Relaxed structures from a DFT study of Ag on Al's site at the 1/2⟨110⟩ 60° dislocation in Al (Fm-3m)

They can include metastable forms and reference structures, such as a clean host or a free molecule. Learned potentials proposed many of the starting structures, and made any amorphous part.

The host alone in the dipole's cell (Al630), relaxed in PBEsol:
630
Lattice="43.3893 0 -0.7098 1.2841 27.7781 0.7352 0 0 8.5178" pbc="T T T"
Al 25.912 0.876 -0.267
Al 20.826 1.059 -0.305
Al 42.283 10.452 -0.291
Al 39.009 12.646 -0.262
Al 30.989 0.85 -0.162
Al 27.618 3.149 -0.191
Al 22.584 3.271 -0.233
Al 24.313 5.517 -0.17
Al 40.767 8.048 -0.192
Al 37.443 10.248 -0.186
Al 34.174 12.468 -0.155
Al 36.067 0.99 -0.058
Al 32.64 3.179 -0.117
Al 37.671 3.33 -0.068
Al 29.294 5.448 -0.14
Al 34.268 5.519 -0.109
Al 39.254 5.678 -0.103
Al 26.018 7.792 -0.125
Al 30.944 7.769 -0.119
Al 21.109 7.94 -0.125
Al 35.867 7.873 -0.133
Al 27.684 10.086 -0.096
Al 32.569 10.109 -0.125
Al 22.811 10.21 -0.08
Al 29.326 12.398 -0.083
Al 30.939 14.732 -0.088
Al 41.154 1.187 -0.003
Al 42.734 3.523 -0.03
Al 24.48 12.485 -0.044
Al 26.127 14.764 -0.017
Al 29.335 19.42 0.064
Al 27.115 21.808 0.187
Al 2.209 8.272 0.344
Al 3.698 10.674 0.251
Al 32.484 21.824 0.324
Al 28.862 24.051 0.342
Al 23.666 24.211 0.287
Al 25.457 26.413 0.371
Al 30.59 26.328 0.469
Al 34.118 24.101 0.629
Al 0.896 5.864 0.652
Al 35.737 26.431 0.666
Al 2.873 1.386 0.794
Al 4.491 3.717 0.83
Al 37.713 21.954 0.808
Al 39.265 24.295 0.781
Al 44.328 24.488 0.819
Al 40.845 26.63 0.753
Al 41.233 19.77 0.943
Al 42.746 22.14 0.855
Al 8.019 1.49 0.991
Al 42.992 15.171 1.014
Al 39.718 17.365 1.043
Al 23.373 0.953 1.127
Al 18.273 1.177 1.109
Al 13.152 1.408 1.09
Al 9.747 3.768 1.118
Al 6.125 5.994 1.135
Al 41.421 12.756 1.096
Al 38.171 14.949 1.142
Al 36.403 19.545 1.119
Al 28.449 0.841 1.194
Al 25.104 3.194 1.203
Al 20.053 3.373 1.179
Al 14.944 3.61 1.175
Al 21.814 5.596 1.242
Al 43.195 8.152 1.166
Al 39.868 10.344 1.187
Al 36.594 12.546 1.214
Al 34.914 17.144 1.211
Al 33.528 0.906 1.316
Al 30.129 3.143 1.266
Al 35.153 3.245 1.332
Al 26.805 5.466 1.263
Al 31.781 5.468 1.298
Al 36.759 5.592 1.316
Al 16.768 5.804 1.251
Al 41.759 5.77 1.322
Al 11.492 6.012 1.274
Al 28.48 7.762 1.299
Al 33.406 7.808 1.298
Al 23.56 7.853 1.292
Al 18.676 8.045 1.302
Al 38.322 7.954 1.264
Al 13.914 8.303 1.338
Al 25.244 10.131 1.331
Al 30.127 10.079 1.312
Al 35.009 10.167 1.269
Al 31.751 12.417 1.305
Al 33.348 14.775 1.278
Al 38.61 1.086 1.392
Al 40.196 3.424 1.367
Al 9.278 8.399 1.398
Al 20.391 10.314 1.353
Al 15.6 10.571 1.396
Al 26.901 12.42 1.358
Al 22.07 12.585 1.393
Al 17.28 12.84 1.433
Al 28.534 14.723 1.373
Al 23.726 14.857 1.426
Al 30.146 17.058 1.368
Al 31.667 19.453 1.421
Al 10.841 10.766 1.463
Al 7.673 13.087 1.55
Al 12.484 13.056 1.479
Al 18.94 15.113 1.469
Al 14.131 15.335 1.505
Al 9.285 15.421 1.545
Al 25.391 17.122 1.455
Al 20.624 17.385 1.51
Al 15.8 17.611 1.541
Al 27.021 19.411 1.516
Al 2.543 26.828 1.519
Al 4.59 8.361 1.597
Al 6.091 10.733 1.584
Al 4.438 15.35 1.617
Al 1.169 17.57 1.648
Al 6.042 17.709 1.586
Al 10.927 17.733 1.558
Al 22.339 19.655 1.564
Al 2.744 19.945 1.594
Al 17.502 19.881 1.587
Al 7.667 20.05 1.58
Al 12.593 20.028 1.586
Al 29.828 21.796 1.634
Al 24.432 21.901 1.617
Al 19.306 22.127 1.638
Al 4.342 22.299 1.57
Al 14.298 22.302 1.631
Al 9.317 22.371 1.6
Al 5.971 24.639 1.578
Al 7.621 26.969 1.622
Al 2.851 12.971 1.67
Al 26.253 24.1 1.717
Al 21.102 24.333 1.704
Al 16.026 24.549 1.694
Al 10.993 24.67 1.651
Al 12.698 26.944 1.728
Al 1.298 10.569 1.763
Al 28.02 26.343 1.824
Al 22.895 26.523 1.778
Al 17.784 26.762 1.766
Al 31.489 24.067 1.858
Al 33.172 26.355 2.001
Al 1.9 3.621 2.147
Al 35.144 21.873 2.08
Al 38.295 26.529 2.141
Al 0.314 1.288 2.159
Al 3.465 5.945 2.217
Al 36.709 24.197 2.152
Al 41.803 24.394 2.223
Al 43.39 26.731 2.198
Al 5.437 1.463 2.298
Al 43.678 19.864 2.327
Al 40.24 22.048 2.269
Al 7.119 3.751 2.441
Al 43.83 12.869 2.449
Al 42.133 17.473 2.404
Al 38.806 19.665 2.426
Al 20.826 1.059 2.534
Al 15.714 1.298 2.523
Al 10.59 1.477 2.476
Al 42.283 10.452 2.548
Al 40.581 15.061 2.495
Al 37.314 17.248 2.539
Al 25.912 0.876 2.572
Al 27.618 3.149 2.649
Al 22.584 3.271 2.606
Al 17.508 3.488 2.596
Al 12.356 3.72 2.583
Al 40.767 8.048 2.648
Al 39.009 12.646 2.577
Al 35.761 14.847 2.632
Al 30.989 0.85 2.677
Al 32.64 3.179 2.722
Al 29.294 5.448 2.7
Al 24.313 5.517 2.669
Al 34.268 5.519 2.73
Al 19.304 5.694 2.663
Al 39.254 5.678 2.736
Al 14.176 5.92 2.684
Al 8.78 6.023 2.666
Al 26.018 7.792 2.714
Al 30.944 7.769 2.72
Al 21.109 7.94 2.714
Al 35.867 7.873 2.706
Al 16.274 8.166 2.736
Al 27.684 10.086 2.743
Al 32.569 10.109 2.715
Al 37.443 10.248 2.653
Al 34.174 12.468 2.684
Al 32.521 17.086 2.718
Al 34.022 19.457 2.706
Al 36.067 0.99 2.781
Al 41.154 1.187 2.837
Al 37.671 3.33 2.771
Al 42.734 3.523 2.809
Al 11.592 8.408 2.785
Al 22.811 10.21 2.76
Al 17.988 10.436 2.791
Al 13.221 10.698 2.846
Al 29.326 12.398 2.756
Al 24.48 12.485 2.796
Al 19.672 12.708 2.832
Al 30.939 14.732 2.752
Al 26.127 14.764 2.822
Al 27.771 17.053 2.838
Al 6.946 8.365 2.88
Al 8.466 10.761 2.934
Al 14.886 12.964 2.874
Al 10.078 13.096 2.929
Al 21.332 14.981 2.868
Al 16.542 15.235 2.907
Al 11.711 15.399 2.942
Al 23.012 17.25 2.905
Al 18.22 17.507 2.948
Al 29.335 19.42 2.903
Al 5.263 13.044 3.023
Al 6.861 15.402 2.995
Al 3.603 17.651 3.032
Al 8.484 17.739 2.988
Al 13.367 17.689 2.97
Al 24.699 19.518 2.963
Al 19.935 19.776 2.998
Al 5.204 20.01 3.003
Al 15.051 19.967 3.008
Al 10.131 20.057 3.002
Al 27.115 21.808 3.026
Al 21.842 22.017 3.05
Al 1.852 22.226 2.984
Al 6.83 22.35 3.002
Al 11.806 22.353 3.038
Al 3.457 24.572 2.968
Al 8.481 24.676 3.034
Al 5.082 26.912 2.984
Al 3.698 10.674 3.091
Al 2.017 15.271 3.087
Al 16.796 22.224 3.058
Al 23.666 24.211 3.126
Al 18.557 24.448 3.121
Al 13.506 24.626 3.097
Al 10.161 26.978 3.105
Al 2.209 8.272 3.183
Al 32.484 21.824 3.163
Al 28.862 24.051 3.181
Al 25.457 26.413 3.21
Al 20.337 26.644 3.192
Al 15.237 26.868 3.173
Al 30.59 26.328 3.308
Al 0.896 5.864 3.491
Al 34.118 24.101 3.468
Al 35.737 26.431 3.506
Al 2.873 1.386 3.633
Al 37.713 21.954 3.648
Al 39.265 24.295 3.62
Al 40.845 26.63 3.593
Al 4.491 3.717 3.669
Al 42.746 22.14 3.694
Al 44.328 24.488 3.658
Al 8.019 1.49 3.83
Al 41.233 19.77 3.783
Al 18.273 1.177 3.948
Al 13.152 1.408 3.929
Al 41.421 12.756 3.935
Al 42.992 15.171 3.853
Al 39.718 17.365 3.883
Al 28.449 0.841 4.034
Al 23.373 0.953 3.966
Al 25.104 3.194 4.042
Al 20.053 3.373 4.018
Al 14.944 3.61 4.014
Al 9.747 3.768 3.958
Al 6.125 5.994 3.974
Al 43.195 8.152 4.005
Al 39.868 10.344 4.027
Al 38.171 14.949 3.981
Al 36.403 19.545 3.958
Al 30.129 3.143 4.105
Al 26.805 5.466 4.102
Al 31.781 5.468 4.137
Al 21.814 5.596 4.082
Al 16.768 5.804 4.09
Al 11.492 6.012 4.114
Al 28.48 7.762 4.138
Al 33.406 7.808 4.137
Al 23.56 7.853 4.132
Al 18.676 8.045 4.142
Al 38.322 7.954 4.104
Al 35.009 10.167 4.109
Al 31.751 12.417 4.145
Al 36.594 12.546 4.053
Al 33.348 14.775 4.117
Al 34.914 17.144 4.05
Al 33.528 0.906 4.155
Al 38.61 1.086 4.231
Al 35.153 3.245 4.171
Al 40.196 3.424 4.206
Al 36.759 5.592 4.155
Al 41.759 5.77 4.161
Al 13.914 8.303 4.177
Al 9.278 8.399 4.237
Al 25.244 10.131 4.17
Al 30.127 10.079 4.152
Al 20.391 10.314 4.192
Al 15.6 10.571 4.235
Al 26.901 12.42 4.198
Al 22.07 12.585 4.233
Al 28.534 14.723 4.212
Al 30.146 17.058 4.207
Al 10.841 10.766 4.302
Al 17.28 12.84 4.272
Al 12.484 13.056 4.318
Al 23.726 14.857 4.266
Al 18.94 15.113 4.308
Al 14.131 15.335 4.344
Al 25.391 17.122 4.295
Al 20.624 17.385 4.349
Al 31.667 19.453 4.261
Al 4.59 8.361 4.436
Al 6.091 10.733 4.423
Al 7.673 13.086 4.389
Al 9.285 15.421 4.384
Al 15.8 17.611 4.38
Al 6.042 17.709 4.425
Al 10.927 17.733 4.397
Al 27.021 19.411 4.355
Al 22.338 19.655 4.404
Al 2.744 19.945 4.434
Al 17.502 19.881 4.426
Al 7.667 20.05 4.419
Al 12.593 20.028 4.425
Al 4.342 22.299 4.409
Al 9.317 22.371 4.44
Al 5.971 24.639 4.417
Al 2.543 26.828 4.358
Al 2.851 12.971 4.509
Al 4.438 15.35 4.456
Al 1.169 17.57 4.487
Al 29.828 21.796 4.473
Al 24.432 21.901 4.456
Al 19.306 22.127 4.477
Al 14.298 22.302 4.471
Al 21.102 24.333 4.543
Al 16.026 24.549 4.533
Al 10.993 24.67 4.491
Al 7.621 26.969 4.462
Al 1.298 10.569 4.602
Al 26.253 24.1 4.557
Al 22.895 26.523 4.617
Al 17.784 26.762 4.605
Al 12.698 26.944 4.567
Al 31.489 24.067 4.697
Al 28.02 26.343 4.663
Al 33.172 26.355 4.84
Al 35.144 21.873 4.919
Al 0.314 1.288 4.998
Al 1.9 3.621 4.986
Al 36.709 24.197 4.992
Al 38.295 26.529 4.98
Al 43.39 26.731 5.037
Al 5.437 1.463 5.137
Al 3.465 5.945 5.056
Al 40.24 22.048 5.108
Al 41.803 24.394 5.062
Al 42.133 17.473 5.243
Al 43.678 19.864 5.166
Al 10.59 1.477 5.316
Al 7.119 3.751 5.28
Al 43.83 12.869 5.289
Al 40.581 15.061 5.335
Al 38.806 19.665 5.265
Al 25.912 0.876 5.411
Al 20.826 1.059 5.373
Al 15.714 1.298 5.362
Al 22.584 3.271 5.446
Al 17.508 3.488 5.436
Al 12.356 3.72 5.422
Al 42.283 10.452 5.387
Al 39.009 12.646 5.417
Al 37.314 17.248 5.378
Al 30.989 0.85 5.516
Al 27.618 3.149 5.488
Al 29.294 5.448 5.539
Al 24.313 5.517 5.508
Al 19.304 5.694 5.502
Al 14.176 5.92 5.523
Al 8.78 6.023 5.506
Al 35.867 7.873 5.546
Al 40.767 8.048 5.487
Al 37.443 10.248 5.493
Al 34.174 12.468 5.523
Al 35.761 14.847 5.471
Al 34.022 19.457 5.545
Al 36.067 0.99 5.62
Al 32.64 3.179 5.561
Al 37.671 3.33 5.611
Al 42.734 3.523 5.648
Al 34.268 5.519 5.57
Al 39.254 5.678 5.575
Al 26.018 7.792 5.554
Al 30.944 7.769 5.56
Al 21.109 7.94 5.553
Al 16.274 8.166 5.576
Al 11.592 8.408 5.624
Al 27.684 10.086 5.582
Al 32.569 10.109 5.554
Al 22.811 10.209 5.599
Al 17.988 10.436 5.63
Al 29.326 12.398 5.595
Al 24.48 12.485 5.635
Al 30.939 14.732 5.591
Al 32.521 17.086 5.557
Al 41.154 1.187 5.676
Al 6.946 8.365 5.72
Al 13.221 10.698 5.685
Al 19.672 12.708 5.671
Al 14.886 12.964 5.714
Al 26.127 14.764 5.661
Al 21.332 14.981 5.707
Al 16.542 15.235 5.747
Al 27.771 17.053 5.677
Al 23.012 17.25 5.744
Al 29.335 19.42 5.742
Al 8.466 10.761 5.773
Al 10.078 13.096 5.768
Al 6.861 15.402 5.835
Al 11.711 15.399 5.782
Al 18.22 17.507 5.787
Al 8.484 17.739 5.828
Al 13.367 17.689 5.809
Al 24.699 19.518 5.802
Al 19.935 19.776 5.837
Al 5.204 20.01 5.842
Al 15.051 19.967 5.847
Al 10.131 20.057 5.841
Al 1.852 22.226 5.823
Al 6.83 22.35 5.842
Al 3.457 24.572 5.808
Al 5.082 26.912 5.823
Al 3.698 10.674 5.93
Al 5.263 13.044 5.862
Al 2.017 15.271 5.926
Al 3.603 17.651 5.871
Al 27.115 21.808 5.865
Al 21.842 22.017 5.889
Al 16.796 22.224 5.897
Al 11.806 22.353 5.877
Al 13.506 24.626 5.937
Al 8.481 24.676 5.874
Al 10.161 26.978 5.945
Al 2.209 8.272 6.023
Al 32.484 21.824 6.002
Al 28.862 24.051 6.021
Al 23.666 24.211 5.965
Al 18.557 24.448 5.961
Al 25.457 26.413 6.05
Al 20.337 26.644 6.031
Al 15.237 26.868 6.013
Al 30.59 26.328 6.148
Al 0.896 5.864 6.33
Al 34.118 24.101 6.308
Al 35.737 26.431 6.345
Al 40.845 26.63 6.432
Al 2.873 1.386 6.472
Al 4.491 3.717 6.508
Al 37.713 21.954 6.487
Al 42.746 22.14 6.533
Al 39.265 24.295 6.459
Al 44.328 24.488 6.498
Al 41.233 19.77 6.622
Al 8.019 1.49 6.669
Al 42.992 15.171 6.693
Al 39.718 17.365 6.722
Al 23.373 0.953 6.806
Al 18.273 1.177 6.787
Al 13.152 1.408 6.769
Al 9.747 3.768 6.797
Al 6.125 5.994 6.814
Al 43.195 8.152 6.845
Al 41.421 12.756 6.775
Al 38.171 14.949 6.821
Al 36.403 19.545 6.798
Al 28.449 0.841 6.873
Al 30.129 3.143 6.944
Al 25.104 3.194 6.881
Al 20.053 3.373 6.858
Al 14.944 3.61 6.853
Al 26.805 5.466 6.941
Al 21.814 5.596 6.921
Al 16.768 5.804 6.929
Al 38.322 7.954 6.943
Al 35.009 10.167 6.948
Al 39.868 10.344 6.866
Al 36.594 12.546 6.893
Al 34.914 17.144 6.89
Al 33.528 0.906 6.995
Al 35.153 3.245 7.01
Al 40.196 3.424 7.046
Al 31.781 5.468 6.976
Al 36.759 5.592 6.995
Al 41.759 5.77 7
Al 11.492 6.012 6.953
Al 28.48 7.762 6.977
Al 33.406 7.808 6.976
Al 23.56 7.853 6.971
Al 18.676 8.045 6.981
Al 13.914 8.303 7.016
Al 25.244 10.131 7.01
Al 30.127 10.079 6.991
Al 20.391 10.314 7.032
Al 26.901 12.42 7.037
Al 31.751 12.417 6.984
Al 33.348 14.775 6.957
Al 30.146 17.058 7.046
Al 38.61 1.086 7.071
Al 9.278 8.399 7.077
Al 15.6 10.571 7.074
Al 10.841 10.766 7.141
Al 22.07 12.585 7.072
Al 17.28 12.84 7.112
Al 28.534 14.723 7.051
Al 23.726 14.857 7.105
Al 18.94 15.113 7.147
Al 25.391 17.122 7.134
Al 31.667 19.453 7.1
Al 7.673 13.087 7.228
Al 12.484 13.056 7.157
Al 14.131 15.335 7.184
Al 9.285 15.421 7.224
Al 20.624 17.385 7.188
Al 15.8 17.611 7.219
Al 10.927 17.733 7.236
Al 27.021 19.411 7.195
Al 22.339 19.655 7.243
Al 4.342 22.299 7.248
Al 2.543 26.828 7.197
Al 4.59 8.361 7.275
Al 6.091 10.733 7.262
Al 2.851 12.971 7.348
Al 4.438 15.35 7.296
Al 1.169 17.57 7.326
Al 6.042 17.709 7.265
Al 2.744 19.945 7.273
Al 17.502 19.881 7.265
Al 7.667 20.05 7.259
Al 12.593 20.028 7.265
Al 29.828 21.796 7.312
Al 24.432 21.901 7.296
Al 19.306 22.127 7.317
Al 14.298 22.302 7.31
Al 9.317 22.371 7.279
Al 5.971 24.639 7.257
Al 10.993 24.67 7.33
Al 7.621 26.969 7.301
Al 1.298 10.569 7.442
Al 26.253 24.1 7.396
Al 21.102 24.333 7.383
Al 16.026 24.549 7.373
Al 17.784 26.762 7.445
Al 12.698 26.944 7.407
Al 31.489 24.067 7.536
Al 28.02 26.343 7.502
Al 22.895 26.523 7.456
Al 33.172 26.355 7.68
Al 0.314 1.288 7.837
Al 1.9 3.621 7.825
Al 35.144 21.873 7.758
Al 36.709 24.197 7.831
Al 38.295 26.529 7.819
Al 3.465 5.945 7.895
Al 40.24 22.048 7.947
Al 41.803 24.394 7.902
Al 43.39 26.731 7.877
Al 5.437 1.463 7.976
Al 43.678 19.864 8.005
Al 7.119 3.751 8.12
Al 43.83 12.869 8.128
Al 42.133 17.473 8.082
Al 38.806 19.665 8.104
Al 15.714 1.298 8.201
Al 10.59 1.477 8.155
Al 40.581 15.061 8.174
Al 37.314 17.248 8.217
Al 17.508 3.488 8.275
Al 12.356 3.72 8.261
Al 19.304 5.694 8.341
Al 8.78 6.023 8.345
Al 35.761 14.847 8.31
Al 14.176 5.92 8.362
Al 16.274 8.166 8.415
Al 32.521 17.086 8.396
Al 34.022 19.457 8.385
Al 11.592 8.408 8.463
Al 17.988 10.436 8.47
Al 13.221 10.698 8.524
Al 19.672 12.708 8.511
Al 21.332 14.981 8.546
Al 27.771 17.053 8.517
Al 6.946 8.365 8.559
Al 8.466 10.761 8.612
Al 14.886 12.964 8.553
Al 10.078 13.096 8.607
Al 16.542 15.235 8.586
Al 11.711 15.399 8.621
Al 23.012 17.25 8.584
Al 18.22 17.507 8.626
Al 13.367 17.689 8.648
Al 24.699 19.518 8.642
Al 3.457 24.572 8.647
Al 5.263 13.044 8.702
Al 6.861 15.402 8.674
Al 3.603 17.651 8.71
Al 8.484 17.739 8.667
Al 19.935 19.776 8.677
Al 5.204 20.01 8.681
Al 15.051 19.967 8.687
Al 10.131 20.057 8.68
Al 21.842 22.017 8.728
Al 1.852 22.226 8.663
Al 16.796 22.224 8.737
Al 6.83 22.35 8.681
Al 11.806 22.353 8.716
Al 8.481 24.676 8.713
Al 5.082 26.912 8.662
Al 2.017 15.271 8.766
Al 18.557 24.448 8.8
Al 13.506 24.626 8.776
Al 10.161 26.978 8.784
Al 20.337 26.644 8.87
Al 15.237 26.868 8.852
